Relaxed structures: P4/mmm BaNb4O6(100) on Fm-3m NiSi2(110)

3 cells of BaNb4O6(100) on 5 of NiSi2(110), with [011] along [1-11]; the film is strained by +2.2% and −2.8% in the plane and +0.4% along its normal. The learned potential PET-MAD placed the film on the substrate, for up to three pairs of terminations. DFT then relaxed up to 6 Å on each side of the interface, with the rest of the substrate held and the rest of the film rigid, and the same atoms of each slab alone.

The interface (9 Ba, 36 Nb, 35 Ni, 54 O and 70 Si atoms), relaxed in r2SCAN+rVV10:
204
Lattice="-7.6007 5.3745 0 -3.8004 -10.7491 0 0 0 38.4" pbc="T T F"
Si -5.696 -6.797 7.049
Si -9.496 -1.422 7.049
Si -5.696 -1.422 7.049
Si -1.895 -1.422 7.049
Si -5.696 3.952 7.049
Si -5.696 -9.32 7.052
Si -9.497 -3.945 7.052
Si -5.696 -3.946 7.052
Si -1.896 -3.945 7.052
Si -5.696 1.429 7.052
Ni -11.398 -5.37 7.161
Ni -7.597 -5.37 7.161
Ni -3.797 -5.37 7.161
Ni -7.597 0.004 7.161
Ni -3.797 0.004 7.161
Si -3.798 -9.396 8.948
Si -7.599 -6.722 8.947
Si -3.799 -6.722 8.947
Si -7.598 -4.021 8.948
Si -3.798 -4.021 8.948
Si -7.599 -1.348 8.947
Si -3.799 -1.348 8.947
Si -7.598 1.353 8.948
Si -3.798 1.353 8.948
Si -7.599 4.027 8.947
Ni -5.699 -8.059 9.1
Ni -9.499 -2.685 9.1
Ni -5.699 -2.685 9.1
Ni -1.899 -2.685 9.1
Ni -5.699 2.69 9.1
Si -9.501 -6.703 10.9
Si -5.701 -6.703 10.9
Ni -7.601 -5.373 10.892
Ni -3.801 -5.373 10.892
Si -9.5 -4.045 10.898
Si -5.7 -4.045 10.898
Si -1.9 -4.045 10.898
Si -9.501 -1.328 10.9
Si -5.701 -1.328 10.9
Si -1.9 -1.328 10.9
Ni -7.601 0.001 10.892
Ni -3.801 0.001 10.892
Ni 0 0.001 10.892
Si -5.7 1.33 10.898
Si -1.899 1.33 10.898
Si -3.8 -9.405 12.777
Ni -5.701 -8.062 12.777
Si -7.601 -6.718 12.777
Si -3.8 -6.718 12.777
Si -7.601 -4.031 12.777
Si -3.8 -4.031 12.777
Ni -9.501 -2.687 12.777
Ni -5.701 -2.687 12.777
Ni -1.9 -2.687 12.777
Si -7.601 -1.344 12.777
Si -3.8 -1.344 12.777
Si -7.601 1.344 12.777
Si -3.8 1.344 12.777
Ni -5.701 2.687 12.777
Si -7.601 4.031 12.777
Si -9.496 -6.689 14.645
Ni -7.583 -5.352 14.648
Ni -7.62 -0.021 14.65
Ni -3.783 -0.01 14.633
Ni -0.018 0.009 14.632
Si -5.706 1.314 14.645
Si -5.705 -9.389 14.691
Si -5.698 -6.715 14.682
Ni -3.8 -5.373 14.697
Si -9.521 -4.025 14.708
Si -5.688 -4.005 14.711
Si -1.903 -4.031 14.685
Si -9.515 -1.368 14.71
Si -1.896 -1.361 14.693
Si -5.683 -1.349 14.709
Ni -5.7 2.687 16.433
Si -3.824 -9.439 16.593
Ni -5.726 -8.043 16.556
Si -7.636 -6.675 16.613
Si -7.588 -3.996 16.556
Ni -9.546 -2.73 16.621
Ni -1.875 -2.703 16.564
Ni -5.659 -2.644 16.622
Si -7.618 -1.378 16.558
Si -3.777 -1.309 16.597
Si -7.567 1.304 16.615
Si -3.813 1.336 16.562
Si -7.589 4.037 16.561
Si -3.835 -6.709 16.663
Si -3.766 -4.036 16.662
Ni -7.722 -5.267 18.391
Ni -7.481 -0.107 18.39
Ni -3.772 0.049 18.407
Ni -0.034 -0.048 18.401
Si -5.674 -9.415 18.498
Ni -3.804 -5.368 18.503
Si -5.756 -4.065 18.47
Si -9.456 -1.304 18.471
Si -1.937 -1.329 18.515
Si -5.676 1.445 18.457
Si -5.728 3.923 18.456
Si -5.819 -6.752 18.551
Si -1.777 -3.99 18.564
Si -9.639 -3.783 18.977
Si -5.569 -1.605 18.965
Nb -7.597 -2.736 20.694
Nb -3.828 -9.833 20.843
Nb -0.865 -1.951 20.831
Nb -3.786 -0.983 20.842
Nb -2.961 1.867 20.833
Nb -2.873 -7.149 20.893
Nb -8.601 -5.472 20.896
Nb -4.731 -3.67 20.895
Nb -6.625 0.013 20.911
O -4.744 -8.035 21.146
O -7.676 -7.223 21.206
O -6.688 -4.537 21.166
O -2.866 -2.787 21.154
O -8.521 -0.926 21.162
O -4.744 0.888 21.211
O -7.551 1.763 21.226
O -6.688 4.407 21.208
O -3.804 -5.41 21.277
Nb -9.487 -3.616 22.926
O -7.607 -2.73 22.931
Nb -5.727 -1.841 22.927
O -3.809 -9.885 22.978
O -2.808 -7.152 23.04
Ba -5.718 -6.299 22.991
O -8.565 -5.463 23.036
Ba -1.899 -4.527 22.998
O -4.801 -3.675 23.042
O -1.001 -1.888 22.994
O -3.809 -0.938 22.978
O -6.656 0.005 23.041
Nb -1.909 -0.037 22.987
O -2.818 1.816 22.992
Ba -5.712 2.65 23.037
Nb -3.832 -9.9 25.069
O -4.773 -8.028 25.085
O -7.615 -7.2 25.106
Nb -2.823 -7.22 25.086
Nb -8.588 -5.393 25.087
O -3.807 -5.414 25.123
O -6.647 -4.586 25.095
Nb -4.792 -3.608 25.089
O -2.843 -2.798 25.088
Nb -7.609 -2.727 25.069
Nb -0.99 -1.824 25.073
O -8.569 -0.868 25.095
Nb -3.783 -0.925 25.069
Nb -6.628 -0.061 25.087
O -4.768 0.922 25.086
O -7.6 1.748 25.107
Nb -2.826 1.746 25.07
O -6.65 4.375 25.088
Nb -9.507 -3.623 27.137
Nb -5.706 -1.831 27.137
Nb -1.906 -0.04 27.137
O -3.814 -9.887 27.176
O -2.866 -7.129 27.167
Ba -5.704 -6.311 27.16
O -8.551 -5.49 27.168
Ba -1.904 -4.52 27.16
O -4.75 -3.699 27.168
O -7.614 -2.721 27.176
O -0.95 -1.907 27.168
O -3.814 -0.929 27.176
O -6.666 0.037 27.167
O -2.866 1.828 27.167
Ba -5.704 2.646 27.16
O -4.771 -8.027 29.245
O -6.647 -4.589 29.245
O -2.847 -2.798 29.245
O -8.572 -0.861 29.245
O -4.771 0.93 29.245
O -6.647 4.368 29.245
Nb -2.816 -7.238 29.31
Nb -8.6 -5.378 29.315
Nb -4.799 -3.586 29.315
Nb -0.999 -1.795 29.315
Nb -6.616 -0.072 29.31
Nb -2.816 1.719 29.31
Nb -3.807 -9.89 29.358
O -7.609 -7.206 29.36
O -3.809 -5.414 29.36
Nb -7.607 -2.724 29.358
Nb -3.807 -0.933 29.358
O -7.609 1.752 29.36
Ba -5.702 -6.314 31.249
Ba -1.901 -4.522 31.249
Ba -5.702 2.644 31.249
O -2.825 -7.126 31.338
O -8.596 -5.483 31.334
O -4.795 -3.692 31.334
Nb -9.51 -3.615 31.281
O -0.995 -1.901 31.334
Nb -5.709 -1.823 31.281
O -6.625 0.04 31.338
Nb -1.909 -0.032 31.281
O -2.825 1.831 31.338
O -3.813 -9.891 31.409
O -7.613 -2.725 31.409
O -3.813 -0.934 31.409

The strained slab of P4/mmm BaNb4O6(100) alone (9 Ba, 36 Nb and 54 O atoms), relaxed in r2SCAN+rVV10:
99
Lattice="-7.6007 5.3745 0 -3.8004 -10.7491 0 0 0 24" pbc="T T F"
O -4.779 -8.074 6.745
O -6.638 -4.542 6.745
O -2.838 -2.75 6.745
O -8.58 -0.907 6.745
O -4.779 0.884 6.745
O -6.638 4.416 6.745
Nb -3.81 -9.891 7.005
Nb -2.831 -7.197 6.992
Nb -8.586 -5.419 6.992
Nb -4.786 -3.628 6.992
Nb -7.611 -2.725 7.005
Nb -0.986 -1.836 6.992
Nb -3.81 -0.934 7.005
Nb -6.632 -0.031 6.992
Nb -2.831 1.761 6.992
O -7.608 -7.203 7.053
O -3.808 -5.412 7.053
O -7.608 1.754 7.053
Nb -9.509 -3.621 8.941
Nb -5.709 -1.829 8.941
Nb -1.909 -0.038 8.941
O -3.809 -9.891 9.007
O -2.865 -7.129 8.99
Ba -5.709 -6.307 8.988
O -8.554 -5.487 8.991
Ba -1.909 -4.516 8.988
O -4.754 -3.695 8.991
O -7.609 -2.725 9.007
O -0.954 -1.904 8.991
O -3.809 -0.934 9.007
O -6.665 0.037 8.99
O -2.864 1.829 8.99
Ba -5.709 2.65 8.987
O -4.775 -8.029 11.075
O -7.609 -7.204 11.129
Nb -2.826 -7.225 11.138
Nb -8.592 -5.391 11.139
O -3.809 -5.412 11.129
O -6.644 -4.587 11.076
Nb -4.792 -3.599 11.139
O -2.844 -2.796 11.076
Nb -0.991 -1.808 11.139
O -8.575 -0.863 11.075
Nb -6.627 -0.059 11.138
O -4.775 0.929 11.075
Nb -2.826 1.732 11.138
O -7.609 1.754 11.129
O -6.644 4.37 11.076
Nb -3.809 -9.891 11.153
Nb -7.61 -2.725 11.153
Nb -3.809 -0.933 11.153
O -3.815 -9.885 13.211
O -2.867 -7.128 13.203
Ba -5.705 -6.31 13.196
O -8.552 -5.489 13.204
Ba -1.905 -4.519 13.196
O -4.751 -3.698 13.204
Nb -9.508 -3.622 13.173
O -7.615 -2.719 13.211
O -0.951 -1.906 13.204
Nb -5.707 -1.83 13.173
O -3.815 -0.928 13.211
O -6.667 0.038 13.203
Nb -1.907 -0.039 13.173
O -2.867 1.83 13.203
Ba -5.705 2.648 13.196
O -4.772 -8.026 15.281
Nb -2.817 -7.237 15.346
O -6.648 -4.588 15.281
O -2.848 -2.797 15.281
O -8.573 -0.86 15.281
Nb -6.617 -0.071 15.346
O -4.772 0.931 15.281
Nb -2.817 1.721 15.346
O -6.649 4.369 15.281
Nb -3.808 -9.889 15.394
O -7.61 -7.205 15.396
Nb -8.601 -5.377 15.351
O -3.81 -5.413 15.396
Nb -4.8 -3.585 15.351
Nb -7.608 -2.723 15.394
Nb -1 -1.794 15.351
Nb -3.808 -0.931 15.394
O -7.61 1.753 15.396
Ba -5.703 -6.313 17.285
Ba -1.903 -4.521 17.285
Nb -9.511 -3.613 17.317
Nb -5.71 -1.822 17.317
Nb -1.91 -0.03 17.317
Ba -5.703 2.645 17.285
O -3.814 -9.89 17.445
O -2.826 -7.125 17.374
O -8.597 -5.482 17.37
O -4.796 -3.691 17.37
O -7.614 -2.724 17.445
O -0.996 -1.899 17.37
O -3.814 -0.932 17.445
O -6.626 0.041 17.374
O -2.825 1.833 17.374

The interface (9 Ba, 36 Nb, 35 Ni, 54 O and 70 Si atoms), relaxed in r2SCAN+rVV10:
204
Lattice="-7.6007 5.3745 0 -3.8004 -10.7491 0 0 0 38.4" pbc="T T F"
Si -5.696 -9.32 6.582
Si -5.696 -6.797 6.58
Si -9.497 -3.945 6.582
Si -5.696 -3.946 6.582
Si -1.896 -3.945 6.582
Si -9.496 -1.422 6.58
Si -5.696 -1.422 6.58
Si -1.895 -1.422 6.58
Si -5.696 1.429 6.582
Si -5.696 3.952 6.58
Ni -11.398 -5.37 6.692
Ni -7.597 -5.37 6.692
Ni -3.797 -5.37 6.692
Ni -7.597 0.004 6.692
Ni -3.797 0.004 6.692
Si -3.798 -9.396 8.479
Si -7.599 -6.722 8.478
Si -3.799 -6.722 8.478
Si -7.598 -4.021 8.479
Si -3.798 -4.021 8.479
Si -7.599 -1.348 8.478
Si -3.799 -1.348 8.478
Si -7.598 1.353 8.479
Si -3.798 1.353 8.479
Si -7.599 4.027 8.478
Ni -5.699 -8.059 8.63
Ni -9.499 -2.685 8.63
Ni -5.699 -2.685 8.63
Ni -1.899 -2.685 8.63
Ni -5.699 2.69 8.63
Si -9.501 -6.703 10.43
Si -5.701 -6.703 10.43
Ni -7.601 -5.373 10.422
Ni -3.801 -5.373 10.422
Si -9.5 -4.045 10.428
Si -5.7 -4.045 10.428
Si -1.9 -4.045 10.428
Si -9.501 -1.328 10.43
Si -5.701 -1.328 10.43
Si -1.9 -1.328 10.43
Ni -7.601 0.001 10.422
Ni -3.801 0.001 10.422
Ni 0 0.001 10.422
Si -5.7 1.33 10.428
Si -1.899 1.33 10.428
Si -3.8 -9.405 12.307
Ni -5.701 -8.062 12.307
Si -7.601 -6.718 12.307
Si -3.8 -6.718 12.307
Si -7.601 -4.031 12.307
Si -3.8 -4.031 12.307
Ni -9.501 -2.687 12.307
Ni -5.701 -2.687 12.307
Ni -1.9 -2.687 12.307
Si -7.601 -1.344 12.307
Si -3.8 -1.344 12.307
Si -7.601 1.344 12.307
Si -3.8 1.344 12.307
Ni -5.701 2.687 12.307
Si -7.601 4.031 12.307
Si -5.703 -9.4 14.217
Si -5.695 -6.727 14.216
Ni -11.396 -5.374 14.188
Ni -7.602 -5.375 14.191
Ni -3.811 -5.377 14.194
Si -9.503 -4.021 14.215
Si -5.703 -4.022 14.213
Si -1.905 -4.036 14.209
Si -1.891 -1.357 14.217
Si -9.492 -1.329 14.204
Si -5.689 -1.34 14.209
Ni -7.595 0 14.18
Ni -3.784 -0.002 14.188
Si -5.7 1.329 14.201
Si -5.695 4.021 14.212
Ni -5.682 -2.669 16.047
Ni -9.478 -2.648 16.037
Ni -5.711 2.649 16.031
Si -3.768 -9.386 16.125
Ni -5.698 -8.065 16.069
Si -7.618 -6.735 16.133
Si -7.581 -4.016 16.126
Ni -1.899 -2.712 16.052
Si -7.609 4.019 16.128
Si -3.803 -6.701 16.163
Si -3.787 -4.064 16.178
Si -7.59 -1.304 16.175
Si -3.796 -1.315 16.173
Si -7.592 1.294 16.183
Si -3.787 1.318 16.159
Ni -3.807 -10.738 17.888
Ni -7.587 -5.371 17.893
Ni -3.764 -5.412 18
Si -9.514 -3.98 18.026
Si -5.69 -3.984 18.035
Si -1.885 -1.384 18.045
Ni -3.826 0.028 17.997
Si -5.678 3.981 18.011
Si -5.727 -9.361 18.132
Si -5.678 -6.778 18.104
Si -1.892 -3.996 18.076
Si -5.676 -1.397 18.08
Ni -7.584 -0.015 18.066
Si -5.703 1.433 18.13
Si -9.492 -1.437 18.151
Nb -3.68 -7.139 20.738
Nb -7.455 -0.055 20.713
Nb -3.598 1.633 20.704
Ba -3.723 -2.717 20.831
O -5.526 -8.127 20.929
O -9.35 -0.896 20.901
O -5.539 0.764 20.897
Ba -7.453 -4.559 20.999
Ba -7.485 4.424 20.987
O -8.268 -7.333 21.076
O -4.594 -5.371 21.058
O -10.389 -3.57 21.08
O -6.625 -1.852 21.084
O -2.686 -0.129 21.057
O -8.276 1.735 21.08
Nb -5.538 -8.125 22.935
Nb -9.377 -0.941 22.928
Nb -5.526 0.816 22.923
Nb -8.358 -7.282 23.025
Nb -4.558 -5.466 23.023
O -9.345 -5.443 23.035
Nb -10.336 -3.6 23.024
Nb -6.543 -1.815 23.04
Nb -2.737 -0.028 23.022
Nb -8.362 1.695 23.033
O -4.584 -9.99 23.066
O -6.508 -6.266 23.06
O -2.714 -4.449 23.059
O -5.573 -3.641 23.075
O -8.401 -2.804 23.067
O -1.728 -1.855 23.082
O -4.582 -1.048 23.053
O -6.495 2.681 23.059
O -5.546 -8.126 25.128
Nb -3.644 -7.228 25.125
Ba -7.446 -4.543 25.11
Ba -3.645 -2.748 25.1
O -9.35 -0.953 25.122
Nb -7.447 -0.061 25.135
O -5.543 0.827 25.122
Nb -3.649 1.728 25.126
Ba -7.447 4.417 25.109
O -8.4 -7.143 25.157
O -4.597 -5.357 25.159
O -10.293 -3.731 25.162
O -6.5 -1.937 25.162
O -2.696 -0.141 25.159
O -8.393 1.812 25.16
O -4.565 -9.985 27.239
Nb -5.548 -8.126 27.198
Nb -8.376 -7.247 27.2
O -6.526 -6.262 27.238
Nb -4.576 -5.455 27.2
O -9.345 -5.437 27.207
O -2.725 -4.471 27.238
Nb -10.314 -3.627 27.203
O -5.545 -3.645 27.207
O -8.366 -2.819 27.239
O -1.745 -1.854 27.207
Nb -6.513 -1.835 27.203
Nb -9.348 -0.96 27.198
O -4.565 -1.027 27.239
Nb -2.713 -0.044 27.203
Nb -5.548 0.832 27.198
Nb -8.376 1.711 27.2
O -6.526 2.695 27.238
O -5.549 -8.118 29.308
O -8.423 -7.161 29.349
O -4.622 -5.369 29.349
Ba -7.445 -4.543 29.344
O -10.272 -3.712 29.345
Ba -3.645 -2.752 29.344
O -6.471 -1.92 29.345
O -9.349 -0.952 29.308
O -2.671 -0.129 29.345
O -5.549 0.839 29.308
O -8.423 1.797 29.349
Ba -7.445 4.414 29.344
Nb -3.646 -7.226 29.414
Nb -7.446 -0.06 29.414
Nb -3.646 1.732 29.414
Nb -5.557 -8.118 31.338
O -9.351 -5.43 31.266
Nb -10.31 -3.608 31.35
O -5.55 -3.639 31.266
Nb -6.51 -1.816 31.35
O -1.75 -1.847 31.266
Nb -9.357 -0.952 31.338
Nb -2.709 -0.025 31.35
Nb -5.557 0.84 31.338
Nb -8.388 -7.264 31.353
Nb -4.588 -5.472 31.353
Nb -8.388 1.694 31.353
O -4.58 -9.86 31.771
O -6.519 -6.371 31.774
O -2.718 -4.58 31.774
O -8.38 -2.694 31.771
O -4.58 -0.903 31.771
O -6.519 2.586 31.774

The strained slab of P4/mmm BaNb4O6(100) alone (9 Ba, 36 Nb and 54 O atoms), relaxed in r2SCAN+rVV10:
99
Lattice="-7.6007 5.3745 0 -3.8004 -10.7491 0 0 0 24" pbc="T T F"
O -5.485 -8.174 6.579
O -8.314 -7.197 6.647
O -4.513 -5.406 6.647
O -10.254 -3.776 6.648
O -6.454 -1.985 6.648
O -9.285 -1.007 6.579
O -2.654 -0.193 6.648
O -5.485 0.784 6.579
O -8.314 1.76 6.647
Nb -3.584 -7.278 6.69
Ba -7.384 -4.591 6.74
Ba -3.583 -2.8 6.74
Nb -7.384 -0.112 6.69
Nb -3.584 1.68 6.69
Ba -7.384 4.366 6.74
Nb -5.482 -8.173 8.628
Nb -8.293 -7.314 8.648
O -9.285 -5.487 8.644
Nb -4.493 -5.522 8.648
Nb -10.275 -3.66 8.649
O -5.484 -3.696 8.644
Nb -6.475 -1.868 8.649
O -1.684 -1.904 8.644
Nb -9.282 -1.007 8.628
Nb -2.674 -0.077 8.649
Nb -5.482 0.785 8.628
Nb -8.293 1.644 8.648
O -4.52 -10.042 8.742
O -6.448 -6.306 8.742
O -2.647 -4.514 8.742
O -8.321 -2.876 8.742
O -4.52 -1.085 8.742
O -6.447 2.652 8.742
O -5.484 -8.174 10.797
Nb -3.583 -7.279 10.834
O -8.333 -7.199 10.818
O -4.533 -5.407 10.818
Ba -7.384 -4.591 10.796
O -10.235 -3.775 10.819
Ba -3.583 -2.799 10.796
O -6.434 -1.984 10.819
O -9.285 -1.008 10.797
O -2.634 -0.192 10.819
Nb -7.384 -0.113 10.834
O -5.484 0.784 10.797
Nb -3.583 1.678 10.834
O -8.333 1.759 10.818
Ba -7.384 4.367 10.796
O -4.503 -10.034 12.91
Nb -5.486 -8.175 12.869
Nb -8.314 -7.296 12.871
O -6.464 -6.312 12.908
O -9.284 -5.486 12.878
Nb -4.514 -5.505 12.871
O -2.663 -4.521 12.908
Nb -10.252 -3.676 12.874
O -5.483 -3.695 12.878
O -8.304 -2.868 12.91
Nb -6.451 -1.885 12.874
O -1.683 -1.903 12.878
O -4.503 -1.077 12.91
Nb -9.286 -1.009 12.869
Nb -2.651 -0.093 12.874
Nb -5.486 0.782 12.869
Nb -8.314 1.661 12.871
O -6.464 2.646 12.908
O -5.487 -8.168 14.978
O -8.361 -7.21 15.02
O -4.561 -5.419 15.02
Ba -7.384 -4.593 15.014
O -10.21 -3.761 15.016
Ba -3.583 -2.801 15.014
O -6.41 -1.97 15.016
O -9.287 -1.002 14.978
O -2.609 -0.178 15.016
O -5.487 0.79 14.978
O -8.361 1.748 15.02
Ba -7.384 4.365 15.014
Nb -3.584 -7.276 15.085
Nb -7.385 -0.109 15.085
Nb -3.584 1.682 15.085
O -9.289 -5.48 16.937
O -5.489 -3.688 16.937
O -1.688 -1.897 16.937
Nb -5.495 -8.168 17.009
Nb -8.326 -7.313 17.024
Nb -4.526 -5.522 17.024
Nb -10.248 -3.657 17.021
Nb -6.448 -1.866 17.021
Nb -9.296 -1.002 17.009
Nb -2.647 -0.074 17.021
Nb -5.495 0.79 17.009
Nb -8.326 1.644 17.024
O -4.518 -9.91 17.442
O -6.457 -6.421 17.445
O -2.657 -4.629 17.445
O -8.319 -2.744 17.442
O -4.518 -0.952 17.442
O -6.457 2.537 17.445
